Relaxed structures: IrAlO4

In IrAlO4, a fraction x of the Ir atoms was replaced by Co. Every composition used one cell of 12 atoms with 2 of these sites, and the atoms and the lattice relaxed.

IrAlO4 (Cmmm), relaxed in OFR2 (VASP):
{"group": "Cmmm", "cell": {"a": 6.234, "b": 6.302, "c": 3.024}, "sites": [["Al", "2b", 0, 0.5, 0], ["Ir", "2d", 0, 0, 0.5], ["O", "4h", 0.1887, 0.5, 0.5], ["O", "4i", 0, 0.1987, 0]]}

IrAlO4 (Cmmm), relaxed in r2SCAN+rVV10 (our DFT code):
{"group": "Cmmm", "cell": {"a": 6.209, "b": 6.27, "c": 3.009}, "sites": [["Al", "2b", 0, 0.5, 0], ["Ir", "2d", 0, 0, 0.5], ["O", "4h", 0.19, 0.5, 0.5], ["O", "4i", 0, 0.1983, 0]]}

IrAlO4 (Cmmm), relaxed in HSE06 (our DFT code):
{"group": "Cmmm", "cell": {"a": 6.189, "b": 6.289, "c": 2.997}, "sites": [["Al", "2b", 0, 0.5, 0], ["Ir", "2d", 0, 0, 0.5], ["O", "4h", 0.192, 0.5, 0.5], ["O", "4i", 0, 0.1977, 0]]}

CoIrAl2O8 (Immm), spin-polarized, relaxed in PBEsol (our DFT code) (doubtful):
{"group": "Immm", "cell": {"a": 5.82, "b": 6.132, "c": 6.257}, "sites": [["Al", "4f", 0.2443, 0, 0.5], ["Co", "2b", 0, 0.5, 0.5], ["Ir", "2a", 0, 0, 0], ["O", "4g", 0, 0.3074, 0], ["O", "4h", 0, 0.1959, 0.5], ["O", "8m", 0.2415, 0.5, 0.308]]}

CoIrAl2O8 (Immm), spin-polarized, relaxed in OFR2 (VASP) (doubtful):
{"group": "Immm", "cell": {"a": 5.841, "b": 6.134, "c": 6.252}, "sites": [["Al", "4f", 0.2444, 0, 0.5], ["Co", "2b", 0, 0.5, 0.5], ["Ir", "2a", 0, 0, 0], ["O", "4g", 0, 0.3087, 0], ["O", "4h", 0, 0.1968, 0.5], ["O", "8m", 0.2403, 0.5, 0.306]]}

CoIrAl2O8 (Immm), spin-polarized, relaxed in r2SCAN+rVV10 (our DFT code):
{"group": "Immm", "cell": {"a": 5.836, "b": 6.098, "c": 6.224}, "sites": [["Al", "4f", 0.2442, 0, 0.5], ["Co", "2b", 0, 0.5, 0.5], ["Ir", "2a", 0, 0, 0], ["O", "4g", 0, 0.3068, 0], ["O", "4h", 0, 0.1987, 0.5], ["O", "8m", 0.2425, 0.5, 0.3049]]}

CoAlO4 (Cmmm), spin-polarized, relaxed in r2SCAN (our DFT code):
{"group": "Cmmm", "cell": {"a": 6.033, "b": 6.224, "c": 2.828}, "sites": [["Al", "2b", 0, 0.5, 0], ["Co", "2d", 0, 0, 0.5], ["O", "4h", 0.1982, 0.5, 0.5], ["O", "4i", 0, 0.19, 0]]}

CoAlO4 (Cmmm), spin-polarized, relaxed in PBEsol (our DFT code):
{"group": "Cmmm", "cell": {"a": 6.024, "b": 6.214, "c": 2.834}, "sites": [["Al", "2b", 0, 0.5, 0], ["Co", "2d", 0, 0, 0.5], ["O", "4h", 0.1983, 0.5, 0.5], ["O", "4i", 0, 0.1894, 0]]}

CoAlO4 (Cmmm), spin-polarized, relaxed in r2SCAN+rVV10 (our DFT code):
{"group": "Cmmm", "cell": {"a": 6.021, "b": 6.201, "c": 2.825}, "sites": [["Al", "2b", 0, 0.5, 0], ["Co", "2d", 0, 0, 0.5], ["O", "4h", 0.1984, 0.5, 0.5], ["O", "4i", 0, 0.1904, 0]]}

CoAlO4 (Cmmm), spin-polarized, relaxed in HSE06 (our DFT code):
{"group": "Cmmm", "cell": {"a": 6.015, "b": 6.263, "c": 2.81}, "sites": [["Al", "2b", 0, 0.5, 0], ["Co", "2d", 0, 0, 0.5], ["O", "4h", 0.1986, 0.5, 0.5], ["O", "4i", 0, 0.1883, 0]]}
